Relaxed surfaces of La2NF (R-3m)

Miller indices refer to the conventional cell with roughly a = 3.7 Å, c = 18.9 Å. A slab's termination, or an adsorbate's site, needn't be the most stable one. Unless it was free, the lattice is the bulk crystal's, which may come from another functional.

A (10-14) slab with F added as an adsorbate (F9La16N8), relaxed in RPBE with the first 16 atoms held:
33
Lattice="7.4415 0 0 0 7.7461 0 0 0 23.941" pbc="T T F"
La 0 4.366 6.526
La 3.721 4.366 6.526
N 1.86 5.891 6.637
N 5.581 5.891 6.637
La 0 7.715 6.847
La 3.721 7.715 6.847
F 1.86 2.235 6.863
F 5.581 2.235 6.863
La 1.86 6.003 9.251
La 5.581 6.003 9.251
N 0 0 9.38
N 3.721 0 9.38
F 0 3.873 9.38
F 3.721 3.873 9.38
La 1.86 1.743 9.509
La 5.581 1.743 9.509
La 0 0.042 11.929
La 3.721 0.045 11.962
N 1.856 1.771 12.051
N 5.585 1.771 12.051
La 0 3.548 12.118
La 3.721 3.561 12.207
F 1.877 5.773 12.589
F 5.565 5.773 12.589
La 1.865 1.831 14.546
La 5.577 1.831 14.546
F 0 7.523 14.541
N 0 3.625 14.631
N 3.721 3.701 14.844
F 3.721 7.333 14.842
La 1.773 5.208 15.09
La 5.668 5.208 15.09
F 0 5.687 16.727

A (10-14) slab with F added as an adsorbate (F9La16N8), relaxed in RPBE with the first 16 atoms held:
33
Lattice="7.4415 0 0 0 7.7461 0 0 0 23.941" pbc="T T F"
La 0 4.366 6.526
La 3.721 4.366 6.526
N 1.86 5.891 6.637
N 5.581 5.891 6.637
La 0 7.715 6.847
La 3.721 7.715 6.847
F 1.86 2.235 6.863
F 5.581 2.235 6.863
La 1.86 6.003 9.251
La 5.581 6.003 9.251
N 0 0 9.38
N 3.721 0 9.38
F 0 3.873 9.38
F 3.721 3.873 9.38
La 1.86 1.743 9.509
La 5.581 1.743 9.509
La 0.004 0.047 11.936
La 3.717 0.047 11.936
N 5.581 1.749 12.031
N 1.86 1.777 12.081
La 3.731 3.54 12.137
La 7.432 3.54 12.137
F 1.86 5.728 12.386
F 5.581 5.753 12.382
La 5.581 1.835 14.526
La 1.86 1.866 14.574
F 3.792 7.355 14.626
F 7.37 7.355 14.626
N 3.728 3.695 14.728
N 7.435 3.695 14.728
La 5.581 5.183 14.889
La 1.86 5.325 15.035
F 1.86 6.129 17.07
